Relaxed crystal structures

Pr3CdN (I4/mcm), no spin, relaxed in r2SCAN:
{"group": "I4/mcm", "cell": {"a": 7.129, "c": 10.258}, "sites": [["Pr", "4a", 0, 0, 0.25], ["Pr", "8h", 0.2042, 0.7042, 0], ["Cd", "4b", 0, 0.5, 0.25], ["N", "4c", 0, 0, 0]]}
